Relaxed structures: P63mc Ru7B3(11-20) on Immm LiC(101)

1 cell of Ru7B3(11-20) on 4 of LiC(101), with [0001] along [010]; the film is strained by +2.4% and −0.5% in the plane and −0.7% along its normal. The learned potential PET-MAD placed the film on the substrate, for up to three pairs of terminations. DFT then relaxed up to 6 Å on each side of the interface, with the rest of the substrate held and the rest of the film rigid, and the same atoms of each slab alone.

The interface (24 B, 56 C, 56 Li and 56 Ru atoms), relaxed in r2SCAN+rVV10:
192
Lattice="2.8858 3.8507 0 -10.2763 7.7014 0 0 0 48" pbc="T T F"
Li -3.536 2.652 7.233
Li 0.476 2.652 7.233
Li -8.674 6.503 7.233
Li -4.662 6.503 7.233
C -1.488 1.899 7.754
C -3.365 4.753 7.756
C 0.647 4.753 7.756
C -6.626 5.75 7.754
C -2.614 5.75 7.754
C -8.504 8.604 7.756
C -4.492 8.604 7.756
C -7.752 9.601 7.754
Li -0.165 0.128 8.468
Li -5.303 3.979 8.468
Li -1.291 3.979 8.468
Li -6.429 7.83 8.468
Li -3.135 5.354 10.017
Li 0.877 5.354 10.017
Li -8.273 9.205 10.017
Li -4.261 9.205 10.017
C 0.087 0.717 10.742
C -1.79 3.572 10.742
C 2.222 3.572 10.742
C -5.051 4.568 10.742
C -1.039 4.568 10.742
C -6.928 7.423 10.742
C -2.916 7.423 10.742
C -6.178 8.419 10.742
Li -3.701 2.777 11.451
Li 0.311 2.777 11.451
Li -8.84 6.628 11.451
Li -4.828 6.628 11.451
Li -0.411 0.308 12.992
Li -5.549 4.159 12.992
Li -1.537 4.159 12.992
Li -6.675 8.009 12.992
C -0.19 2.367 13.703
C -3.451 3.369 13.703
C 0.561 3.369 13.703
C -5.328 6.217 13.703
C -1.316 6.217 13.703
C -8.589 7.219 13.703
C -4.577 7.219 13.703
C -6.454 10.068 13.703
Li -2.104 1.577 14.414
Li -7.242 5.427 14.414
Li -3.23 5.427 14.414
Li -8.368 9.278 14.414
Li -3.95 2.96 15.965
Li 0.062 2.96 15.965
Li -9.088 6.811 15.965
Li -5.076 6.811 15.965
C -1.852 2.17 16.676
C -3.729 5.019 16.676
C 0.283 5.019 16.676
C -6.99 6.021 16.676
C -2.978 6.021 16.676
C -8.867 8.87 16.676
C -4.855 8.87 16.676
C -8.117 9.872 16.676
Li -0.505 0.378 17.387
Li -5.643 4.229 17.387
Li -1.631 4.229 17.387
Li -6.769 8.08 17.387
Li -2.351 1.762 18.938
Li -7.489 5.613 18.938
Li -3.477 5.613 18.938
Li -8.616 9.463 18.938
C -0.253 0.972 19.649
C -2.13 3.821 19.649
C 1.882 3.821 19.649
C -5.391 4.823 19.649
C -1.379 4.823 19.649
C -7.268 7.672 19.649
C -3.256 7.672 19.649
C -6.518 8.673 19.649
Li -4.044 3.031 20.36
Li -0.032 3.031 20.36
Li -9.182 6.881 20.36
Li -5.17 6.881 20.36
Li -0.761 0.583 21.879
Li -1.876 4.45 21.875
Li -7.07 8.2 21.9
Li -3.04 8.237 21.946
C -0.502 2.658 22.577
C -3.77 3.641 22.574
C 0.242 3.663 22.58
C -1.639 6.495 22.585
C -8.995 7.389 22.583
C -4.964 7.396 22.652
C -6.887 10.263 22.655
C -5.768 6.443 22.768
Li -8.815 9.445 23.223
Li -2.417 1.911 23.3
Li -3.514 5.672 23.354
Li -4.827 9.472 23.358
Li -0.253 3.529 24.713
Li -4.196 3.304 24.817
Li -5.136 7.112 24.974
Li -9.589 7.212 24.964
Li -7.121 8.373 25.431
C -8.954 9.236 25.358
C -3.9 5.303 25.528
C 0.013 5.505 25.485
C -5.284 9.274 25.531
C -2.111 2.676 25.58
C -3.184 6.362 25.602
Li -5.873 4.54 26.038
C -7.377 6.245 26.145
C 1.729 2.434 26.191
Li -1.843 4.642 26.286
Li -0.447 1.755 26.378
Ru -6.124 9.655 27.644
Ru 0.251 5.773 27.727
Ru -3.85 5.917 27.716
Ru -6.438 6.921 27.737
Ru -8.591 8.477 27.708
Ru 2 3.537 27.781
B -0.128 3.842 27.964
B -5.555 5.004 28.112
Ru -0.242 2.117 29.082
Ru -4.506 3.49 29.109
Ru -1.786 4.512 29.134
Ru -4.352 8.243 29.088
B -7.806 6.492 29.254
B -8.35 9.84 29.307
B -2.633 2.631 29.748
B -3.185 6.038 29.724
Ru 0.801 4.408 30.009
Ru -5.306 6.04 30.034
Ru -9.643 7.376 30.007
Ru -6.935 8.373 29.988
B -0.447 0.997 31.403
Ru 1.414 2.016 31.392
Ru -1.255 3.001 31.382
Ru -3.395 4.588 31.387
Ru -7.803 5.944 31.374
Ru -1.101 5.881 31.392
Ru -3.217 7.486 31.381
B -5.36 7.729 31.415
Ru 0.83 4.436 32.746
Ru -5.314 6.049 32.748
Ru -9.672 7.347 32.731
Ru -6.977 8.322 32.724
B -2.659 2.648 32.964
B -3.165 6.029 32.962
B -7.797 6.5 33.484
B -8.302 9.877 33.488
Ru -0.174 2.192 33.699
Ru -4.532 3.493 33.718
Ru -1.841 4.47 33.722
Ru -4.307 8.289 33.701
Ru -2.65 2.068 35.075
Ru 1.924 3.654 35.075
B -0.239 3.845 35.07
B -5.585 4.836 35.074
Ru -3.721 5.904 35.074
Ru -6.363 6.858 35.074
Ru -8.534 8.441 35.076
Ru -6.226 9.736 35.074
Ru -0.18 2.189 36.415
Ru -4.499 3.525 36.434
Ru -1.812 4.516 36.431
Ru -4.303 8.286 36.417
B -7.798 6.494 36.64
B -8.31 9.879 36.641
B -2.643 2.637 37.126
B -3.179 6.048 37.129
Ru 0.85 4.443 37.411
Ru -5.313 6.059 37.414
Ru -9.678 7.334 37.416
Ru -6.976 8.315 37.415
Ru 1.403 1.981 38.702
Ru -1.291 3.067 38.68
Ru -7.834 5.898 38.702
Ru -3.15 7.467 38.685
Ru -3.402 4.644 38.779
Ru -1.044 5.883 38.778
B -0.46 0.979 38.857
B -5.388 7.681 38.86
Ru 0.749 4.273 40.139
Ru -5.449 5.912 40.142
Ru -7.08 8.223 40.104
Ru -6.856 11.061 40.106
B -2.674 2.462 40.655
B -3.34 5.967 40.653
Ru -0.314 2.077 40.826
Ru -4.572 3.502 40.821
Ru -1.806 4.438 40.821
B -7.685 6.364 40.764
Ru -4.377 8.128 40.827
B -8.47 9.96 40.764

The strained slab of P63mc Ru7B3(11-20) alone (24 B and 56 Ru atoms), relaxed in r2SCAN+rVV10:
80
Lattice="2.8858 3.8507 0 -10.2763 7.7014 0 0 0 26.88" pbc="T T F"
Ru 1.968 3.643 6.939
B -0.202 3.84 6.913
B -5.618 4.892 6.914
Ru -3.819 5.839 6.936
Ru 0.202 5.832 6.936
Ru -6.416 6.92 6.939
Ru -8.567 8.377 6.934
Ru -6.305 9.688 6.931
Ru -0.296 2.163 8.123
Ru -4.522 3.491 8.143
Ru -1.854 4.499 8.142
Ru -4.315 8.182 8.126
B -7.785 6.434 8.361
B -8.39 9.894 8.364
B -2.648 2.633 8.877
B -3.204 6.055 8.876
Ru 0.788 4.389 9.113
Ru -5.368 5.994 9.112
Ru -9.659 7.359 9.091
Ru -6.975 8.357 9.091
B -0.479 0.978 10.48
Ru 1.384 2.001 10.471
Ru -1.259 2.997 10.477
Ru -3.415 4.598 10.478
Ru -7.83 5.898 10.469
Ru -1.099 5.871 10.479
Ru -3.24 7.489 10.478
B -5.397 7.676 10.478
Ru 0.806 4.419 11.839
Ru -5.338 6.032 11.84
Ru -9.696 7.33 11.823
Ru -7.001 8.304 11.816
B -2.683 2.631 12.056
B -3.189 6.011 12.055
B -7.821 6.482 12.576
B -8.326 9.86 12.581
Ru -0.198 2.175 12.792
Ru -4.556 3.476 12.811
Ru -1.865 4.453 12.815
Ru -4.331 8.272 12.794
Ru -2.674 2.05 14.168
Ru 1.9 3.636 14.168
B -0.263 3.827 14.163
B -5.609 4.818 14.167
Ru -3.745 5.886 14.167
Ru -6.387 6.84 14.167
Ru -8.558 8.424 14.169
Ru -6.25 9.719 14.167
Ru -0.204 2.172 15.507
Ru -4.523 3.507 15.526
Ru -1.836 4.498 15.524
Ru -4.327 8.268 15.51
B -7.822 6.477 15.733
B -8.334 9.861 15.734
B -2.667 2.619 16.219
B -3.203 6.03 16.222
Ru 0.826 4.426 16.504
Ru -5.337 6.042 16.507
Ru -9.702 7.317 16.509
Ru -7 8.297 16.508
Ru 1.379 1.964 17.795
Ru -1.315 3.049 17.773
Ru -3.174 7.45 17.778
Ru -4.972 9.731 17.795
Ru -3.426 4.627 17.871
Ru -1.068 5.865 17.87
B -0.484 0.961 17.95
B -5.412 7.664 17.953
Ru 0.725 4.256 19.232
Ru -5.473 5.894 19.234
Ru -7.104 8.205 19.197
Ru -6.88 11.044 19.199
B -2.699 2.444 19.748
B -3.364 5.95 19.746
Ru -0.338 2.059 19.919
Ru -4.596 3.484 19.913
Ru -1.83 4.421 19.914
B -7.709 6.347 19.857
Ru -4.401 8.111 19.92
B -8.494 9.943 19.857

The interface (24 B, 56 C, 56 Li and 56 Ru atoms), relaxed in r2SCAN+rVV10:
192
Lattice="2.8858 3.8507 0 -10.2763 7.7014 0 0 0 48" pbc="T T F"
Li -3.536 2.652 7.063
Li 0.476 2.652 7.063
Li -8.674 6.503 7.063
Li -4.662 6.503 7.063
C -1.488 1.899 7.585
C -3.365 4.753 7.587
C 0.647 4.753 7.587
C -6.626 5.75 7.585
C -2.614 5.75 7.585
C -8.504 8.604 7.587
C -4.492 8.604 7.587
C -7.752 9.601 7.585
Li -0.165 0.128 8.299
Li -5.303 3.979 8.299
Li -1.291 3.979 8.299
Li -6.429 7.83 8.299
Li -3.135 5.354 9.848
Li 0.877 5.354 9.848
Li -8.273 9.205 9.848
Li -4.261 9.205 9.848
C 0.087 0.717 10.572
C -1.79 3.572 10.573
C 2.222 3.572 10.573
C -5.051 4.568 10.572
C -1.039 4.568 10.572
C -6.928 7.423 10.573
C -2.916 7.423 10.573
C -6.178 8.419 10.572
Li -3.701 2.777 11.282
Li 0.311 2.777 11.282
Li -8.84 6.628 11.282
Li -4.828 6.628 11.282
Li -0.411 0.308 12.823
Li -5.549 4.159 12.823
Li -1.537 4.159 12.823
Li -6.675 8.009 12.823
C -0.19 2.367 13.534
C -3.451 3.369 13.534
C 0.561 3.369 13.534
C -5.328 6.217 13.534
C -1.316 6.217 13.534
C -8.589 7.219 13.534
C -4.577 7.219 13.534
C -6.454 10.068 13.534
Li -2.104 1.577 14.245
Li -7.242 5.427 14.245
Li -3.23 5.427 14.245
Li -8.368 9.278 14.245
Li -3.95 2.96 15.796
Li 0.062 2.96 15.796
Li -9.088 6.811 15.796
Li -5.076 6.811 15.796
C -1.852 2.17 16.507
C -3.729 5.019 16.507
C 0.283 5.019 16.507
C -6.99 6.021 16.507
C -2.978 6.021 16.507
C -8.867 8.87 16.507
C -4.855 8.87 16.507
C -8.117 9.872 16.507
Li -0.505 0.378 17.218
Li -5.643 4.229 17.218
Li -1.631 4.229 17.218
Li -6.769 8.08 17.218
Li -2.351 1.762 18.768
Li -7.489 5.613 18.768
Li -3.477 5.613 18.768
Li -8.616 9.463 18.768
C -0.253 0.972 19.479
C -2.13 3.821 19.479
C 1.882 3.821 19.479
C -5.391 4.823 19.479
C -1.379 4.823 19.479
C -7.268 7.672 19.479
C -3.256 7.672 19.479
C -6.518 8.673 19.479
Li -4.044 3.031 20.19
Li -0.032 3.031 20.19
Li -9.182 6.881 20.19
Li -5.17 6.881 20.19
Li -0.71 0.571 21.737
Li -1.845 4.439 21.729
Li -3.074 8.235 21.74
Li -7.051 8.266 21.753
C -0.465 2.626 22.396
C 0.276 3.633 22.401
C -3.788 3.677 22.398
C -1.646 6.525 22.384
C -5.011 7.381 22.455
C -8.923 7.481 22.543
C -6.772 10.32 22.503
C -5.804 6.42 22.559
Li -2.405 1.866 23.047
Li -3.53 5.728 23.061
Li -4.84 9.404 23.247
Li -8.69 9.566 23.225
Li -0.209 3.316 24.623
Li -4.194 3.253 24.655
Li -5.447 6.719 24.731
Li -9.432 7.121 24.84
C -2.093 2.488 25.185
C 0.002 5.372 25.208
C -3.609 5.761 25.155
C 1.841 2.587 25.562
C -9.122 9.216 25.561
C -5.173 9.274 25.568
Li -1.845 4.531 25.913
Li -0.842 0.857 25.984
Li -7.181 8.347 26.005
C -4.027 5.112 26.166
C -7.111 6.019 26.214
Li -3.601 7.684 26.27
Ru 1.79 2.496 27.803
Ru -4.229 4.112 27.849
Ru -5.935 6.387 27.822
Ru -5.724 9.317 27.9
B -2.194 4.235 28.149
B 1.377 4.497 28.118
B -7.35 7.955 28.374
B -3.877 8.318 28.461
Ru -9.482 7.929 28.711
Ru -0.847 2.519 28.77
Ru -0.608 5.387 28.784
Ru -3.251 6.33 28.773
B 0.823 1.945 30.003
Ru -7.291 9.421 30.047
Ru 1.257 3.987 30.127
Ru -5.341 4.978 30.089
Ru -7.478 6.542 30.079
B -1.607 6.817 30.09
Ru -5.184 7.825 30.096
Ru -2.635 3.942 30.159
Ru -0.779 2.545 31.435
Ru -0.579 5.406 31.437
Ru -3.25 6.387 31.418
Ru -9.398 7.992 31.403
B -7.254 8.006 31.651
B -3.842 8.455 31.667
B -2.09 4.127 32.228
B 1.291 4.576 32.215
Ru -4.268 4.133 32.414
Ru -5.909 6.447 32.427
Ru -5.71 9.299 32.425
Ru -8.38 10.208 32.416
Ru -0.182 1.106 33.769
Ru -2.332 2.693 33.769
Ru -0.042 3.965 33.77
Ru -2.171 5.604 33.769
B -4.33 5.783 33.768
Ru -7.811 7.823 33.77
Ru -3.828 7.872 33.768
B -6.782 10.636 33.765
Ru 1.897 2.533 35.143
Ru -4.262 4.127 35.141
Ru -5.91 6.416 35.126
Ru -5.731 9.276 35.119
B -2.112 4.127 35.359
B 1.274 4.59 35.357
B -7.25 7.978 35.879
B -3.866 8.441 35.883
Ru -0.776 2.566 36.114
Ru -0.593 5.424 36.117
Ru -3.248 6.384 36.095
Ru -9.398 7.979 36.096
B 0.82 1.933 37.43
Ru -7.48 6.537 37.444
B -1.643 6.789 37.43
Ru -5.177 7.815 37.446
Ru -2.67 3.979 37.461
Ru 1.295 4.009 37.457
Ru -5.3 4.952 37.456
Ru -7.306 9.463 37.456
Ru -0.747 2.557 38.799
Ru -0.605 5.463 38.797
Ru -3.272 6.366 38.82
Ru -9.409 7.955 38.819
B -7.223 7.981 39.018
B -3.858 8.466 39.02
B -2.12 4.112 39.569
B 1.274 4.57 39.561
Ru -4.319 4.099 39.841
Ru -5.88 6.452 39.77
Ru -5.704 9.331 39.768
Ru -8.405 10.163 39.836
Ru -0.131 3.902 40.95
Ru -0.184 1.159 40.974
Ru -2.382 2.579 40.959
Ru -2.113 5.613 40.974
B -4.258 5.837 40.976
Ru -7.846 7.841 40.952
Ru -3.823 7.83 40.954
B -6.754 10.715 40.973

The strained slab of P63mc Ru7B3(11-20) alone (24 B and 56 Ru atoms), relaxed in r2SCAN+rVV10:
80
Lattice="2.8858 3.8507 0 -10.2763 7.7014 0 0 0 26.88" pbc="T T F"
Ru -4.33 4.061 6.937
Ru -8.433 10.139 6.94
B -2.232 4.255 6.986
B 1.441 4.507 6.987
Ru -5.858 6.357 6.952
Ru -5.798 9.32 6.954
B -7.413 7.858 7.134
B -3.923 8.249 7.131
Ru -0.836 2.513 7.687
Ru -0.622 5.361 7.687
Ru -3.281 6.278 7.674
Ru -9.486 7.918 7.676
B 0.86 1.986 8.968
Ru -2.611 3.95 9.046
Ru 1.255 4.056 9.046
Ru -7.5 6.513 9.025
B -1.602 6.841 8.967
Ru -5.188 7.787 9.024
Ru -5.365 4.992 9.07
Ru -7.248 9.407 9.072
Ru -0.788 2.544 10.361
Ru -0.604 5.416 10.359
Ru -3.232 6.404 10.352
Ru -9.379 8.002 10.355
B -7.251 7.983 10.622
B -3.848 8.443 10.617
B -2.098 4.122 11.147
B 1.271 4.593 11.147
Ru -4.251 4.132 11.35
Ru 1.89 2.534 11.352
Ru -5.904 6.444 11.379
Ru -5.702 9.297 11.377
Ru -0.179 1.107 12.712
Ru -2.329 2.693 12.712
Ru -0.039 3.965 12.713
Ru -2.168 5.604 12.712
B -4.327 5.784 12.711
Ru -7.808 7.823 12.713
Ru -3.825 7.873 12.711
B -6.779 10.636 12.708
Ru 1.9 2.534 14.086
Ru -4.259 4.127 14.085
Ru -5.908 6.417 14.069
Ru -5.729 9.276 14.062
B -2.11 4.127 14.302
B 1.277 4.59 14.3
B -7.247 7.978 14.822
B -3.864 8.442 14.827
Ru -3.245 6.384 15.038
Ru -9.395 7.979 15.04
Ru -0.773 2.567 15.057
Ru -0.591 5.424 15.06
B 0.823 1.933 16.373
Ru -2.667 3.979 16.404
Ru 1.297 4.009 16.4
Ru -5.297 4.952 16.4
Ru -7.478 6.537 16.387
B -1.64 6.789 16.373
Ru -5.174 7.815 16.39
Ru -7.304 9.463 16.399
Ru -0.744 2.558 17.742
Ru -0.602 5.463 17.74
Ru -3.27 6.367 17.763
Ru -9.407 7.955 17.762
B -7.221 7.982 17.961
B -3.855 8.466 17.963
B -2.117 4.113 18.512
B 1.277 4.571 18.504
Ru -5.877 6.453 18.714
Ru -5.701 9.332 18.711
Ru -4.316 4.1 18.784
Ru -8.402 10.163 18.779
Ru -0.182 1.159 19.917
Ru -2.379 2.579 19.902
Ru -0.128 3.902 19.893
Ru -2.11 5.614 19.917
B -4.256 5.837 19.919
Ru -7.844 7.841 19.895
Ru -3.821 7.831 19.897
B -6.751 10.716 19.916

The interface (24 B, 56 C, 56 Li and 56 Ru atoms), relaxed in r2SCAN+rVV10:
192
Lattice="2.8858 3.8507 0 -10.2763 7.7014 0 0 0 48" pbc="T T F"
Li -3.536 2.652 6.643
Li 0.476 2.652 6.643
Li -8.674 6.503 6.643
Li -4.662 6.503 6.643
C -1.488 1.899 7.165
C -3.365 4.753 7.166
C 0.647 4.753 7.166
C -6.626 5.75 7.165
C -2.614 5.75 7.165
C -8.504 8.604 7.166
C -4.492 8.604 7.166
C -7.752 9.601 7.165
Li -0.165 0.128 7.878
Li -5.303 3.979 7.878
Li -1.291 3.979 7.878
Li -6.429 7.83 7.878
Li -3.135 5.354 9.428
Li 0.877 5.354 9.428
Li -8.273 9.205 9.428
Li -4.261 9.205 9.428
C 0.087 0.717 10.152
C -1.79 3.572 10.152
C 2.222 3.572 10.152
C -5.051 4.568 10.152
C -1.039 4.568 10.152
C -6.928 7.423 10.152
C -2.916 7.423 10.152
C -6.178 8.419 10.152
Li -3.701 2.777 10.861
Li 0.311 2.777 10.861
Li -8.84 6.628 10.861
Li -4.828 6.628 10.861
Li -0.411 0.308 12.403
Li -5.549 4.159 12.403
Li -1.537 4.159 12.403
Li -6.675 8.009 12.403
C -0.19 2.367 13.114
C -3.451 3.369 13.114
C 0.561 3.369 13.114
C -5.328 6.217 13.114
C -1.316 6.217 13.114
C -8.589 7.219 13.114
C -4.577 7.219 13.114
C -6.454 10.068 13.114
Li -2.104 1.577 13.825
Li -7.242 5.427 13.825
Li -3.23 5.427 13.825
Li -8.368 9.278 13.825
Li -3.95 2.96 15.375
Li 0.062 2.96 15.375
Li -9.088 6.811 15.375
Li -5.076 6.811 15.375
C -1.852 2.17 16.086
C -3.729 5.019 16.086
C 0.283 5.019 16.086
C -6.99 6.021 16.086
C -2.978 6.021 16.086
C -8.867 8.87 16.086
C -4.855 8.87 16.086
C -8.117 9.872 16.086
Li -0.505 0.378 16.797
Li -5.643 4.229 16.797
Li -1.631 4.229 16.797
Li -6.769 8.08 16.797
Li -2.351 1.762 18.348
Li -7.489 5.613 18.348
Li -3.477 5.613 18.348
Li -8.616 9.463 18.348
C -0.253 0.972 19.059
C -2.13 3.821 19.059
C 1.882 3.821 19.059
C -5.391 4.823 19.059
C -1.379 4.823 19.059
C -7.268 7.672 19.059
C -3.256 7.672 19.059
C -6.518 8.673 19.059
Li -4.044 3.031 19.77
Li -0.032 3.031 19.77
Li -9.182 6.881 19.77
Li -5.17 6.881 19.77
Li -0.706 0.583 21.329
Li -1.901 4.41 21.304
Li -3.064 8.249 21.311
Li -7.023 8.303 21.302
C -0.483 2.65 22.007
C -3.828 3.594 22.007
C 0.254 3.659 22.044
C -5.752 6.459 22.042
C -1.705 6.453 22.014
C -4.983 7.443 21.993
C -6.752 10.367 22.028
C -8.902 7.526 22.063
Li -2.408 1.878 22.618
Li -3.696 5.686 22.69
Li -4.764 9.478 22.727
Li -8.62 9.58 22.801
Li -1.639 6.992 24.213
Li -0.168 3.071 24.341
Li -9.328 7.232 24.313
Li -5.555 7.237 24.28
C -2.406 2.08 24.721
Li -2.314 4.255 24.894
C -4.268 5.189 24.887
C -3.496 6.215 24.93
C -5.002 9.337 24.883
C -9.061 9.242 25.094
C -8.302 10.238 25.121
C -0.198 5.162 25.462
C -7.264 6.2 25.723
Li -3.181 8.152 25.814
Li -0.741 0.767 25.944
Li -6.682 9.477 26.357
Ru -3.735 5.508 27.032
Ru -1.057 4.432 27.123
B -2.924 3.616 27.239
Ru -6.075 6.722 27.221
Ru -1.71 6.859 28.31
Ru -1.844 2.108 28.375
Ru 0.815 2.878 28.379
B -5.321 5.021 28.359
Ru -8.02 8.223 28.449
B -5.846 8.423 28.443
B -0.048 0.92 28.694
B -0.446 4.535 29.076
Ru -7.205 5.754 29.215
Ru -6.956 10.451 29.189
Ru -2.667 4.643 29.272
Ru -4.26 6.889 29.265
Ru 1.512 4.335 30.517
Ru -5.218 4.521 30.53
B -8.167 7.218 30.522
Ru -0.797 3.05 30.624
Ru -0.581 6.052 30.577
Ru -6.276 8.185 30.589
B -2.706 6.287 30.7
Ru -8.99 9.233 30.658
Ru -7.104 5.849 31.914
Ru -4.429 6.794 31.923
Ru -6.862 10.647 31.929
Ru -2.72 4.542 31.965
B -0.102 1.127 32.181
B -0.58 4.565 32.155
B -5.217 5.008 32.681
B -5.722 8.386 32.685
Ru -1.952 2.001 32.916
Ru 0.739 2.978 32.919
Ru -1.727 6.798 32.898
Ru -7.87 8.402 32.897
Ru -0.07 0.576 34.273
B -3.005 3.344 34.271
Ru -1.141 4.412 34.271
Ru -3.783 5.366 34.272
Ru -5.954 6.949 34.273
Ru -3.646 8.245 34.272
Ru -5.773 9.863 34.272
B -7.936 10.054 34.268
Ru -1.954 2.005 35.629
Ru 0.741 2.979 35.622
Ru -1.729 6.795 35.644
Ru -7.872 8.408 35.646
B -5.217 5.007 35.862
B -5.723 8.388 35.86
B -0.599 4.513 36.343
B -0.076 1.158 36.356
Ru -2.745 4.548 36.603
Ru -7.096 5.846 36.595
Ru -4.379 6.824 36.601
Ru -6.88 10.657 36.569
Ru -5.249 4.399 37.93
Ru 1.469 4.394 37.919
Ru -0.626 5.969 37.865
B -8.121 7.276 37.86
Ru -8.937 9.297 37.936
Ru -0.852 3.15 38.012
B -2.803 6.158 38.026
Ru -6.235 8.264 37.985
Ru -7.044 5.983 39.304
Ru -4.444 6.674 39.309
Ru -6.819 10.697 39.253
Ru -2.899 4.362 39.365
B -0.121 1.255 39.475
B -0.787 4.533 39.826
Ru -2.033 2.007 40.088
B -5.099 4.892 40.118
Ru -1.853 6.6 40.057
B -5.752 8.161 40.125
Ru 0.792 3.097 40.188
Ru -7.864 8.414 40.229
Ru -3.814 8.121 41.21
Ru -0.009 0.561 41.367
Ru -5.741 9.841 41.354
B -7.881 10.11 41.422

The strained slab of P63mc Ru7B3(11-20) alone (24 B and 56 Ru atoms), relaxed in r2SCAN+rVV10:
80
Lattice="2.8858 3.8507 0 -10.2763 7.7014 0 0 0 28" pbc="T T F"
B -3.002 3.5 6.849
Ru -1.175 4.43 6.891
Ru -3.797 5.488 6.904
Ru -6.005 6.76 7.049
Ru -1.738 6.833 8.026
Ru -1.853 2.077 8.051
Ru 0.792 2.94 8.149
B -5.399 4.979 8.121
B -5.851 8.505 8.142
Ru -8.024 8.287 8.177
B -0.046 0.952 8.406
B -0.5 4.553 8.782
Ru -6.963 10.506 8.926
Ru -2.696 4.628 9.038
Ru -7.233 5.791 8.962
Ru -4.266 6.965 8.996
Ru 1.498 4.378 10.26
Ru -5.204 4.544 10.257
Ru -0.591 6.079 10.292
B -8.169 7.269 10.264
Ru -6.281 8.212 10.322
Ru -0.825 3.099 10.356
B -2.735 6.301 10.415
Ru -8.997 9.276 10.391
Ru -6.87 10.682 11.646
Ru -2.724 4.562 11.695
Ru -7.112 5.873 11.653
Ru -4.428 6.831 11.663
B -0.105 1.159 11.915
B -0.581 4.604 11.89
B -5.224 5.037 12.413
B -5.729 8.415 12.417
Ru -1.959 2.031 12.647
Ru -1.734 6.827 12.63
Ru -7.877 8.431 12.628
Ru 0.732 3.008 12.651
Ru -0.077 0.605 14.004
B -3.012 3.373 14.003
Ru -1.147 4.441 14.003
Ru -3.79 5.395 14.003
Ru -5.961 6.978 14.005
Ru -3.653 8.274 14.003
Ru -5.779 9.892 14.004
B -7.943 10.084 13.999
Ru -1.961 2.034 15.361
Ru 0.734 3.009 15.354
Ru -1.735 6.824 15.376
Ru -7.879 8.437 15.377
B -5.224 5.037 15.594
B -5.73 8.417 15.592
B -0.083 1.187 16.088
B -0.606 4.542 16.074
Ru -2.752 4.578 16.334
Ru -7.103 5.875 16.327
Ru -4.386 6.853 16.332
Ru -6.887 10.687 16.3
Ru -0.633 5.999 17.597
B -8.128 7.306 17.591
Ru -0.858 3.179 17.744
Ru -5.256 4.429 17.662
Ru 1.462 4.423 17.65
Ru -6.241 8.294 17.717
Ru -8.944 9.326 17.667
B -2.81 6.187 17.758
Ru -7.051 6.012 19.036
Ru -4.451 6.703 19.04
Ru -6.826 10.726 18.985
Ru -2.906 4.391 19.096
B -0.128 1.285 19.207
B -0.794 4.562 19.557
Ru -2.04 2.037 19.82
B -5.106 4.922 19.85
Ru -1.86 6.629 19.789
Ru 0.786 3.127 19.919
B -5.759 8.19 19.857
Ru -7.871 8.443 19.961
Ru -3.821 8.15 20.942
Ru -0.016 0.591 21.098
Ru -5.747 9.87 21.086
B -7.887 10.139 21.154
